Relaxed structures from a DFT study of these cases:
- an O vacancy with added 2 H near the interface of amorphous Al2O3 on amorphous InGa3Zn2O8
- an O vacancy near the interface of amorphous Al2O3 on amorphous InGa3Zn2O8

They can include metastable forms and reference structures, such as a clean host or a free molecule. Learned potentials proposed many of the starting structures, and made any amorphous part.

A periodic cell (Al52Ga30H2In10O157Zn20, charge +4), relaxed in r2SCAN:
271
Lattice="11 0 0 0 11 0 0 0 25.3497" pbc="T T T"
O 7.796 9.405 0.001
O 0.261 9.974 0.207
Ga 8.417 3.779 0.272
In 2.433 3.889 0.349
Zn 7.371 0.278 0.535
Zn 3.718 0.929 0.553
Ga 9.495 9.123 0.807
H 3.869 9.642 0.822
Ga 5.388 4.796 1.015
O 8.962 5.379 1.117
O 3.664 5.456 1.094
O 5.754 2.98 1.209
In 10.917 6.199 1.209
Ga 3.05 7.188 1.15
O 1.346 7.844 1.342
O 3.382 10.183 1.486
O 9.102 2.747 1.643
O 3 2.357 1.654
Zn 0.025 2.873 1.723
O 0.391 0.964 1.754
Zn 1.382 10.024 1.883
O 8.923 10.529 2.038
O 6.198 0.252 2.11
O 9.755 7.8 2.246
O 0.833 4.517 2.282
Zn 8.244 6.452 2.529
O 4.094 7.942 2.467
Ga 5.989 1.944 2.687
O 5.818 5.432 2.744
O 7.086 7.915 2.84
Ga 10.179 0.375 3.116
Ga 3.862 9.688 3.341
Ga 2.79 1.954 3.418
Zn 8.785 3.423 3.363
Ga 5.515 7.211 3.376
In 7.267 9.911 3.355
O 0.293 9.852 3.561
O 2.723 0.165 3.742
O 4.594 2.458 3.893
O 0.882 6.726 3.933
Ga 10.649 8.095 3.857
O 7.236 2.35 3.954
Zn 4.63 4.524 4.002
Ga 1.259 4.81 4.055
H 7.312 4.975 4.071
O 8.269 5.121 4.199
O 9.921 1.854 4.267
O 5.412 9.727 4.321
O 1.755 2.918 4.529
O 3.02 5.247 4.814
O 2.996 8.867 4.949
O 8.603 10.607 4.859
Zn 1.617 10.295 5.053
O 5.188 7.186 5.167
Ga 8.21 1.401 5.261
Zn 2.296 7.112 5.256
O 9.851 7.935 5.485
Ga 5.411 2.373 5.623
O 5.84 4.199 5.617
O 0.397 4.652 5.737
Zn 10.601 2.873 5.919
Ga 4.706 8.861 5.944
O 6.572 1.067 6.167
Zn 4.68 5.876 6.42
O 8.699 2.738 6.533
Zn 10.599 6.328 6.463
In 2.344 3.819 6.555
In 7.619 4.785 6.615
O 0.563 10.283 6.603
In 8.967 9.44 6.652
O 3.954 2.407 6.756
O 1.393 7.104 7.05
O 4.456 10.432 6.951
O 6.913 9.08 7.091
O 0.876 2.454 7.442
O 9.201 5.634 7.508
Ga 6.221 10.743 7.516
Zn 1.412 0.569 7.746
O 6.171 6.024 7.655
Ga 0.822 8.725 7.664
O 3.531 5.087 7.757
O 4.149 8.012 7.764
O 8.729 0.078 8.117
O 10.085 8.598 8.291
Ga 4.356 1.887 8.474
In 7.998 2.102 8.538
Ga 3.762 9.753 8.623
O 6.048 1.176 8.739
O 7.086 3.98 8.75
Zn 2.873 6.71 8.75
In 6.118 7.797 8.811
O 3.063 0.678 8.857
Ga 5.344 4.805 8.933
O 1.941 9.434 8.881
Ga 0.327 2.721 9.244
Zn 8.824 5.076 9.328
O 5.485 9.747 9.486
O 9.59 3.183 9.553
O 0.196 0.838 9.653
O 4.46 3.28 9.665
O 1.575 3.942 9.815
Ga 9.531 10.924 9.829
O 7.773 7.264 9.92
Ga 9.502 7.86 9.867
O 4.822 6.277 9.976
Zn 1.851 0.005 10.354
O 10.048 6.204 10.408
O 2.012 6.926 10.532
Zn 6.228 0.236 10.595
O 8.159 1.005 10.565
Ga 3.037 3.333 10.838
O 9.817 9.428 10.911
In 0.733 5.372 11.224
O 3.011 9.777 11.238
O 2.4 1.717 11.457
In 9.139 2.579 11.72
Zn 7.87 6.325 11.743
Ga 4.469 6.327 11.797
Ga 2.184 8.274 11.825
O 3.514 4.659 12.039
O 5.274 1.028 12.062
O 10.985 3.511 12.077
O 8.167 4.449 12.105
O 6.097 6.921 12.393
Zn 3.64 0.141 12.494
O 10.264 1.005 12.77
Ga 1.034 1.53 12.752
Ga 9.873 9.106 12.808
O 3.47 7.453 12.92
O 8.511 7.855 12.929
O 0.636 8.316 12.949
O 0.687 5.629 13.308
O 1.934 0.019 13.436
Ga 6.172 1.857 13.405
Ga 6.759 8.259 13.534
O 8.023 2.101 13.616
O 5.984 3.673 13.653
Zn 4.103 4.092 13.761
Al 7.811 4.104 13.817
O 6.59 10.056 13.761
Al 0.161 4.051 13.874
O 1.367 2.747 14.028
Al 0.728 7.07 14.261
O 9.719 10.013 14.408
Ga 9.442 0.923 14.568
O 9.52 4.031 14.593
O 7.498 5.616 14.795
Al 3.753 7.5 14.751
O 4.21 5.705 14.972
O 3.384 9.298 15.044
O 5.535 1.372 15.124
O 5.769 7.628 15.071
Al 2.012 10.464 15.079
O 2.116 6.831 15.273
O 10.355 7.28 15.313
Al 6.503 10.858 15.303
O 3.319 3.416 15.501
Al 5.875 5.806 15.62
Al 8.798 6.491 15.714
Al 1.52 2.486 15.801
O 0.846 4.286 15.832
Al 2.55 5.124 15.809
O 8.094 0.377 15.919
O 10.55 1.898 15.877
Al 9.972 8.995 15.908
O 2.343 0.916 16.025
O 0.71 9.65 16.013
O 8.293 8.214 16.075
Al 4.832 2.706 16.173
Al 9.837 3.561 16.375
O 5.846 4.147 16.484
O 5.772 9.826 16.503
Al 6.618 8.234 16.717
Al 4.105 9.368 16.668
O 8.15 2.899 17.012
O 9.036 5.199 16.959
O 4.128 7.667 17.028
O 6.708 6.404 17.197
Al 7.345 4.453 17.393
Al 8.071 1.221 17.48
O 2.653 5.281 17.559
O 4.41 1.962 17.685
O 1.644 2.558 17.739
Al 1.227 9.635 17.732
O 3.018 10.183 17.683
Al 2.797 1.02 17.89
Al 2.899 6.959 18.049
O 10.292 9.141 18.125
O 10.439 3.495 18.186
O 1.49 7.978 18.227
Al 1.286 4.325 18.312
O 6.647 0.648 18.365
O 6.933 8.597 18.444
O 9.457 0.817 18.515
Al 0.029 1.806 18.518
O 1.029 0.211 18.562
O 0.261 5.76 18.62
Al 9.581 5.113 18.894
Al 7.346 6.901 18.931
Al 10.849 7.48 18.943
O 9.097 6.909 19.047
O 7.529 4.884 19.124
Al 5.246 1.629 19.247
Al 6.525 10.115 19.371
Al 9.566 10.243 19.368
O 3.494 0.946 19.692
O 3.512 6.746 19.703
O 4.995 9.325 19.95
O 2.028 4.207 20.045
O 0.607 1.892 20.221
O 6.018 3.001 20.198
O 6.138 6.631 20.274
O 8.056 9.979 20.296
Al 1.167 0.146 20.425
Al 4.756 7.705 20.536
Al 6.281 4.789 20.585
O 9.873 4.797 20.63
O 2.299 9.698 20.632
O 5.84 0.53 20.657
O 0.252 7.55 20.689
Al 3.944 10.543 20.71
Al 3.006 5.468 20.805
O 10.584 10.375 20.778
Al 1.441 3 21.23
Al 0.155 5.837 21.448
Al 6.752 1.874 21.527
O 4.493 4.799 21.532
Al 1.8 8.152 21.551
O 8.426 2.575 21.86
O 1.879 6.259 21.883
O 3.774 7.999 22.014
Al 7.922 9.929 22.047
Al 8.982 4.314 22.087
O 7.282 4.995 22.12
O 1.212 0.443 22.224
O 2.858 2.5 22.263
O 0.53 3.962 22.352
O 4.035 10.91 22.502
Al 10.827 10.284 22.589
Al 4.271 3.464 22.683
O 6.481 9.207 22.719
O 7.449 0.502 22.762
O 9.992 5.977 22.804
O 9.336 9.162 22.77
O 5.791 2.613 22.851
Al 2.648 0.873 23.03
O 0.967 8.878 23.053
Al 8.728 1.716 23.432
Al 9.486 7.507 23.454
Al 5.494 10.627 23.486
Al 6.782 5.775 23.621
Al 4.155 7.956 23.709
O 10.151 0.663 23.822
O 9.339 3.686 23.921
Al 0.089 4.082 24.01
O 7.87 7.101 23.979
O 5.452 6.828 24.069
Al 6.678 8.388 24.35
O 4.173 3.561 24.473
O 5.043 9.249 24.629
O 2.203 0.667 24.691
Al 5.872 2.572 24.689
O 2.769 7.82 24.738
O 5.323 0.853 24.797
Al 1.052 8.451 24.812
O 7.665 2.027 24.89
O 6.697 4.57 24.957
O 0.973 5.267 24.967
O 10.358 7.728 24.977
O 0.601 2.712 25.088
Al 0.463 0.843 25.169

A periodic cell (Al52Ga30H2In10O157Zn20, charge +2), relaxed in r2SCAN:
271
Lattice="11 0 0 0 11 0 0 0 25.3497" pbc="T T T"
O 7.879 9.357 0.226
Ga 8.236 3.796 0.332
O 0.196 9.903 0.279
In 2.461 3.894 0.512
Zn 3.553 0.608 0.672
Zn 7.546 0.315 0.768
Ga 5.785 5.921 0.853
Ga 9.565 9.059 0.975
O 3.693 5.731 1.068
Ga 3.173 7.834 1.121
O 8.886 5.38 1.235
In 10.901 6.13 1.18
O 1.344 7.743 1.164
O 5.954 3.062 1.267
O 3.234 9.866 1.636
O 2.994 2.231 1.676
O 8.968 2.724 1.682
O 0.336 0.894 1.846
Zn 10.893 2.798 1.773
Zn 1.326 10.072 1.949
H 3.703 5.677 2.038
O 6.201 0.195 2.21
O 0.874 4.412 2.245
O 8.939 10.528 2.165
O 9.824 7.736 2.327
Ga 6.034 1.955 2.642
O 5.887 5.628 2.747
Zn 8.286 6.359 2.827
O 3.96 7.773 2.817
O 7.232 7.959 3.112
Ga 10.18 0.335 3.282
Zn 8.642 3.576 3.341
Ga 2.842 1.964 3.467
Ga 3.825 9.728 3.451
In 7.279 9.968 3.53
Ga 5.619 7.325 3.592
O 0.317 9.8 3.639
O 2.787 0.217 3.941
O 4.647 2.442 3.883
Zn 4.884 4.467 3.875
O 0.962 6.678 3.853
Ga 10.708 8.018 3.941
O 7.236 2.33 4.004
Ga 1.28 4.762 4.032
O 9.963 1.877 4.329
O 8.644 5.165 4.331
O 5.396 9.573 4.398
O 3.134 5.143 4.48
Zn 2.755 7.061 4.528
O 1.745 2.876 4.563
O 8.72 10.652 4.913
O 2.936 8.877 5.08
Zn 1.581 10.311 5.128
Ga 8.288 1.464 5.3
O 5.068 7.138 5.331
Ga 5.525 2.358 5.574
O 5.92 4.195 5.601
O 9.973 7.936 5.594
O 0.502 4.663 5.759
Zn 10.656 2.901 5.914
O 6.641 1.009 6.141
Ga 4.582 8.819 6.089
In 7.821 4.943 6.263
In 2.401 3.774 6.495
Zn 4.801 5.667 6.5
O 8.716 2.829 6.564
Zn 10.753 6.306 6.558
O 4.057 2.404 6.712
In 9.105 9.505 6.701
O 0.511 10.295 6.663
O 4.529 10.43 7.035
O 7.062 9.087 7.17
O 1.371 7.088 7.323
O 0.946 2.41 7.434
O 9.233 5.684 7.504
Ga 6.315 10.742 7.539
O 3.453 5.077 7.676
O 6.321 5.888 7.711
Ga 0.854 8.741 7.733
Zn 1.506 0.531 7.789
O 4.205 8.04 7.901
O 8.799 0.181 8.115
Ga 4.452 1.941 8.438
O 10.127 8.785 8.444
In 8.078 2.197 8.556
O 6.144 1.233 8.715
Zn 2.833 6.666 8.657
In 6.197 7.783 8.782
O 1.995 9.6 8.843
Ga 3.856 9.799 8.751
O 3.17 0.762 8.918
Ga 5.64 4.799 9.14
Ga 0.433 2.72 9.221
O 7.264 3.979 9.292
Zn 8.903 5.104 9.298
O 9.726 3.206 9.547
O 5.607 9.783 9.528
O 4.536 3.335 9.635
O 0.266 0.861 9.713
O 1.653 3.963 9.811
Ga 9.603 10.934 9.809
Ga 9.531 7.905 9.928
O 4.933 6.278 10.001
O 7.804 7.331 9.987
Zn 1.925 0.071 10.382
O 10.111 6.244 10.401
Zn 6.344 0.291 10.582
O 8.247 1.032 10.58
O 2.122 6.949 10.56
Ga 3.121 3.368 10.809
O 9.832 9.477 10.981
In 0.803 5.404 11.194
O 3.094 9.797 11.213
O 2.487 1.767 11.485
In 9.203 2.632 11.681
Zn 7.894 6.327 11.74
Ga 4.492 6.368 11.79
Ga 2.238 8.311 11.832
O 5.342 1.067 12.041
O 3.559 4.69 12.036
O 0.061 3.548 12.059
O 8.252 4.486 12.14
O 6.129 6.914 12.43
Zn 3.713 0.181 12.472
O 10.321 1.077 12.8
Ga 1.095 1.577 12.75
Ga 9.903 9.133 12.84
O 3.519 7.497 12.94
O 8.558 7.852 12.975
O 0.69 8.37 12.959
O 0.725 5.681 13.29
O 2.005 0.052 13.421
Ga 6.212 1.907 13.387
Ga 6.794 8.272 13.522
O 8.059 2.137 13.613
O 6.015 3.716 13.648
O 6.6 10.064 13.745
Al 0.216 4.092 13.83
Zn 4.12 4.133 13.764
Al 7.868 4.108 13.819
O 1.428 2.799 14.023
Al 0.772 7.114 14.255
O 9.748 10.055 14.425
Ga 9.484 0.969 14.564
O 9.588 4.045 14.558
O 7.541 5.614 14.802
Al 3.784 7.529 14.769
O 4.235 5.734 14.989
O 5.552 1.4 15.099
O 5.803 7.642 15.072
O 3.429 9.323 15.064
Al 2.069 10.502 15.071
O 2.146 6.859 15.277
O 10.403 7.337 15.311
Al 6.515 10.882 15.275
O 3.342 3.465 15.513
Al 5.906 5.819 15.597
Al 8.847 6.537 15.666
Al 1.561 2.527 15.794
O 0.868 4.321 15.832
Al 2.57 5.168 15.849
O 8.103 0.401 15.891
O 10.618 1.921 15.878
Al 10.007 9.046 15.937
O 2.383 0.963 16.008
O 8.315 8.241 16.048
O 0.76 9.692 15.991
Al 4.854 2.735 16.151
Al 9.938 3.612 16.329
O 5.888 4.16 16.457
O 5.796 9.855 16.49
Al 6.638 8.255 16.678
Al 4.134 9.386 16.701
O 8.222 2.922 16.887
O 9.128 5.242 16.89
O 4.162 7.683 17.044
O 6.771 6.402 17.166
Al 7.444 4.476 17.261
Al 8.067 1.27 17.434
O 2.661 5.316 17.604
O 4.412 2.009 17.658
O 1.667 2.589 17.74
Al 1.272 9.672 17.708
O 3.026 10.235 17.659
Al 2.802 1.063 17.89
O 10.261 9.168 18.019
Al 2.973 6.99 18.138
O 10.47 3.523 18.162
O 1.519 8.005 18.188
O 6.635 0.719 18.334
Al 1.312 4.339 18.375
O 6.929 8.615 18.41
O 1.012 0.23 18.54
O 9.448 0.845 18.456
Al 0.029 1.816 18.468
O 0.281 5.791 18.664
Al 10.849 7.528 18.837
Al 9.605 5.096 18.87
Al 7.362 6.943 18.856
O 7.713 4.742 19
O 9.103 6.91 19.009
Al 5.218 1.662 19.217
Al 6.46 10.15 19.315
Al 9.507 10.267 19.309
O 3.499 1.002 19.663
O 4.859 9.39 19.724
O 3.572 6.753 19.778
O 1.952 4.191 20.12
O 6.135 6.448 20.075
O 0.542 1.895 20.192
O 5.965 3.065 20.195
O 8.001 10.055 20.22
Al 1.059 0.167 20.437
Al 6.584 4.744 20.4
O 5.795 0.578 20.637
O 9.882 4.779 20.615
O 0.182 7.745 20.57
Al 4.983 7.819 20.638
O 2.229 9.789 20.604
O 10.496 10.371 20.727
Al 3.897 10.559 20.672
Al 2.89 5.521 20.85
Al 1.263 3.002 21.292
Al 10.931 6.114 21.307
Al 6.586 1.943 21.531
Al 1.758 8.221 21.508
O 4.155 4.796 21.834
O 1.653 6.302 21.812
O 6.25 8.534 21.755
O 3.618 8.071 21.904
Al 7.626 9.55 21.886
O 8.3 2.321 22.016
O 7.385 4.851 22.006
O 1.055 0.394 22.249
Al 9.174 4.146 22.185
O 2.654 2.428 22.333
O 0.102 3.618 22.444
Al 10.658 10.203 22.541
O 3.991 10.889 22.525
O 9.861 6.095 22.691
O 9.146 9.07 22.675
Al 4.075 3.347 22.803
H 4.585 5.739 22.777
O 7.137 0.032 22.907
O 5.628 2.502 22.915
O 0.84 8.847 23.022
Al 2.511 0.767 23.062
Al 6.789 5.676 23.443
O 5.119 6.377 23.425
Al 8.454 1.278 23.464
Al 9.321 7.503 23.507
Al 4.264 7.98 23.497
Al 5.447 10.768 23.592
O 9.989 0.46 23.855
O 7.655 7.107 23.988
O 9.228 3.901 24.075
Al 10.996 3.876 24.152
O 5.431 9.086 24.292
O 4.026 3.456 24.558
O 2.912 8.085 24.632
O 2.084 0.498 24.72
Al 1.02 8.42 24.772
O 5.132 0.842 24.941
O 7.572 1.874 24.884
Al 5.71 2.607 24.877
O 6.623 4.592 24.861
O 0.964 5.106 24.954
O 10.283 7.684 24.976
Al 6.727 8.15 25.101
Al 0.354 0.727 25.213
O 0.475 2.539 25.183

A periodic cell (Al52Ga30H2In10O157Zn20, charge +2), relaxed in r2SCAN:
271
Lattice="11 0 0 0 11 0 0 0 25.3497" pbc="T T T"
Ga 8.33 3.824 0.217
O 7.896 9.399 0.173
O 0.24 9.974 0.243
In 2.549 3.907 0.41
Ga 5.69 5.953 0.475
Zn 3.63 0.616 0.65
Zn 7.471 0.343 0.719
Ga 9.592 9.138 0.891
O 3.772 5.706 1.039
O 8.983 5.417 1.107
In 10.978 6.19 1.141
Ga 3.196 7.922 1.146
O 5.947 3.103 1.218
O 1.366 7.817 1.19
O 3.027 2.258 1.632
O 9.04 2.785 1.607
O 3.229 9.914 1.642
Zn 10.959 2.896 1.667
O 0.362 0.98 1.8
Zn 1.326 10.135 1.936
H 3.845 5.712 2.004
O 8.925 10.579 2.12
O 6.169 0.252 2.203
O 0.899 4.495 2.232
O 9.824 7.815 2.258
Ga 5.957 2.027 2.618
Zn 8.316 6.483 2.581
O 4.03 7.803 2.772
O 5.787 5.548 3.098
O 7.194 7.947 3.105
Ga 10.163 0.432 3.193
Zn 8.624 3.537 3.281
Ga 2.777 1.964 3.412
H 6.662 5.25 3.496
Ga 3.788 9.675 3.462
In 7.255 9.976 3.467
O 0.28 9.887 3.615
Ga 5.578 7.388 3.697
O 2.789 0.225 3.934
O 4.569 2.481 3.891
O 0.867 6.737 3.936
Ga 10.651 8.111 3.894
O 7.174 2.358 3.978
Ga 1.197 4.814 4.029
Zn 4.575 4.486 4.121
O 8.231 5.181 4.142
O 9.876 1.918 4.295
O 5.383 9.547 4.396
O 1.701 2.912 4.504
O 2.946 5.235 4.765
O 8.634 10.664 4.912
O 2.912 8.887 5.101
Zn 1.564 10.36 5.112
Ga 8.186 1.46 5.267
Zn 2.309 7.069 5.259
O 5.118 7.162 5.457
O 9.859 7.976 5.523
Ga 5.403 2.316 5.599
O 5.79 4.147 5.729
O 0.341 4.656 5.717
Zn 10.558 2.884 5.921
O 6.549 0.993 6.133
Ga 4.572 8.835 6.107
In 7.703 4.925 6.215
O 8.621 2.816 6.547
In 2.297 3.786 6.491
Zn 10.607 6.347 6.469
Zn 4.723 5.71 6.617
O 0.483 10.32 6.64
O 3.922 2.367 6.723
In 9.029 9.518 6.689
O 1.369 7.138 7.066
O 4.465 10.419 7.07
O 7 9.093 7.196
O 0.871 2.412 7.422
O 9.138 5.655 7.433
Ga 6.248 10.742 7.564
O 3.308 5.104 7.702
Ga 0.821 8.753 7.673
Zn 1.474 0.537 7.785
O 6.277 5.863 7.778
O 4.147 8.028 7.96
O 8.78 0.163 8.141
O 10.097 8.646 8.338
Ga 4.382 1.94 8.444
In 8.037 2.192 8.558
O 6.091 1.25 8.714
Zn 2.835 6.661 8.751
In 6.159 7.783 8.811
O 1.928 9.562 8.842
Ga 3.797 9.783 8.8
O 3.113 0.744 8.934
Ga 0.4 2.716 9.226
Ga 5.641 4.783 9.219
Zn 8.865 5.1 9.256
O 7.25 3.958 9.366
O 9.693 3.2 9.536
O 5.574 9.795 9.536
O 4.486 3.338 9.631
O 0.236 0.862 9.714
O 1.618 3.948 9.831
Ga 9.566 10.964 9.845
Ga 9.515 7.899 9.898
O 4.887 6.265 10.039
O 7.786 7.33 9.984
O 10.089 6.222 10.339
Zn 1.872 0.056 10.398
O 2.029 6.948 10.54
Zn 6.304 0.294 10.593
O 8.202 1.042 10.591
Ga 3.087 3.361 10.832
O 9.848 9.467 10.938
In 0.74 5.38 11.207
O 3.076 9.778 11.179
O 2.465 1.748 11.491
In 9.178 2.633 11.692
Zn 7.905 6.326 11.747
Ga 4.51 6.342 11.845
Ga 2.227 8.291 11.827
O 5.316 1.055 12.058
O 0.035 3.523 12.082
O 3.555 4.672 12.054
O 8.259 4.492 12.158
O 6.144 6.91 12.438
Zn 3.688 0.16 12.474
O 10.302 1.033 12.774
Ga 1.071 1.552 12.758
Ga 9.91 9.134 12.824
O 3.512 7.49 12.935
O 8.561 7.866 12.937
O 0.681 8.347 12.948
O 0.698 5.66 13.289
O 1.982 0.016 13.415
Ga 6.215 1.879 13.401
Ga 6.811 8.264 13.545
O 8.061 2.121 13.614
O 6.02 3.693 13.642
Zn 4.128 4.096 13.774
Al 7.864 4.104 13.833
O 6.617 10.059 13.754
Al 0.209 4.074 13.871
O 1.423 2.773 14.021
Al 0.76 7.093 14.254
O 9.759 10.03 14.424
Ga 9.48 0.941 14.563
O 9.573 4.032 14.588
O 7.54 5.616 14.791
Al 3.79 7.519 14.788
O 4.245 5.718 14.972
O 3.439 9.321 15.047
O 5.562 1.376 15.109
O 5.811 7.632 15.074
Al 2.059 10.474 15.075
O 2.147 6.841 15.255
O 10.393 7.296 15.311
Al 6.527 10.859 15.296
O 3.35 3.44 15.51
Al 5.913 5.805 15.604
Al 8.838 6.499 15.705
Al 1.555 2.51 15.795
O 0.886 4.309 15.816
Al 2.583 5.155 15.833
O 8.119 0.379 15.899
O 10.603 1.908 15.858
Al 10.011 9.005 15.937
O 2.368 0.94 16.001
O 0.757 9.652 15.996
O 8.322 8.22 16.054
Al 4.857 2.709 16.158
Al 9.889 3.57 16.363
O 5.882 4.141 16.461
O 5.809 9.824 16.503
Al 6.655 8.226 16.708
Al 4.141 9.374 16.69
O 8.19 2.89 16.933
O 9.088 5.2 16.925
O 4.142 7.662 16.992
O 6.763 6.386 17.165
Al 7.407 4.443 17.332
Al 8.085 1.23 17.455
O 4.414 1.952 17.646
O 2.687 5.313 17.582
O 3.014 10.198 17.643
O 1.672 2.575 17.732
Al 1.253 9.628 17.724
Al 2.796 1.023 17.88
Al 2.98 6.986 18.129
O 10.297 9.128 18.059
O 10.453 3.479 18.169
O 1.517 7.969 18.215
O 6.652 0.654 18.322
Al 1.337 4.337 18.343
O 6.974 8.566 18.432
O 1.034 0.216 18.54
O 9.479 0.823 18.468
Al 0.049 1.806 18.503
O 0.266 5.731 18.61
Al 9.593 5.065 18.919
Al 7.377 6.863 18.897
Al 10.879 7.449 18.93
O 7.622 4.785 19.059
O 9.122 6.876 19.059
Al 5.234 1.588 19.195
Al 6.504 10.097 19.32
Al 9.563 10.245 19.316
O 3.499 0.953 19.66
O 4.888 9.361 19.699
O 3.587 6.806 19.762
O 6.021 2.952 20.127
O 2.058 4.226 20.061
O 6.102 6.475 20.082
O 0.618 1.896 20.21
O 8.059 10.06 20.218
Al 1.147 0.147 20.43
Al 6.293 4.726 20.467
O 5.812 0.496 20.617
O 9.899 4.694 20.645
Al 5.029 7.834 20.649
O 2.276 9.732 20.609
O 0.3 7.516 20.658
O 10.584 10.331 20.716
Al 3.939 10.517 20.67
Al 3.069 5.508 20.819
Al 1.449 3.01 21.228
Al 6.643 1.861 21.471
O 4.516 4.704 21.492
Al 0.158 5.821 21.478
Al 1.844 8.138 21.52
O 6.335 8.528 21.75
O 8.337 2.33 21.943
O 1.894 6.233 21.906
O 3.72 8.071 21.935
Al 7.702 9.555 21.88
O 7.329 4.879 21.963
Al 9.009 4.162 22.111
O 1.146 0.411 22.238
O 2.83 2.439 22.251
O 0.513 3.93 22.366
Al 10.742 10.201 22.525
O 4.048 10.886 22.508
Al 4.244 3.409 22.681
O 9.225 9.075 22.663
O 9.95 6.014 22.757
O 7.208 0.064 22.87
O 5.723 2.466 22.865
Al 2.611 0.809 23.032
O 0.912 8.845 23.01
Al 8.531 1.343 23.432
Al 6.737 5.745 23.362
Al 9.411 7.487 23.456
Al 4.294 7.942 23.551
Al 5.505 10.787 23.554
O 10.062 0.506 23.806
O 5.174 6.432 23.826
O 9.337 3.759 23.923
O 7.734 7.109 23.922
Al 0.1 3.987 24.037
O 5.462 9.129 24.276
O 4.122 3.53 24.445
O 2.161 0.561 24.692
O 6.724 4.556 24.738
O 2.935 8.142 24.664
Al 5.786 2.644 24.815
Al 1.071 8.472 24.765
O 5.208 0.866 24.916
O 7.626 1.906 24.854
O 1.038 5.172 24.948
O 10.336 7.739 24.947
Al 6.786 8.176 24.986
Al 0.423 0.799 25.142
O 0.569 2.62 25.085
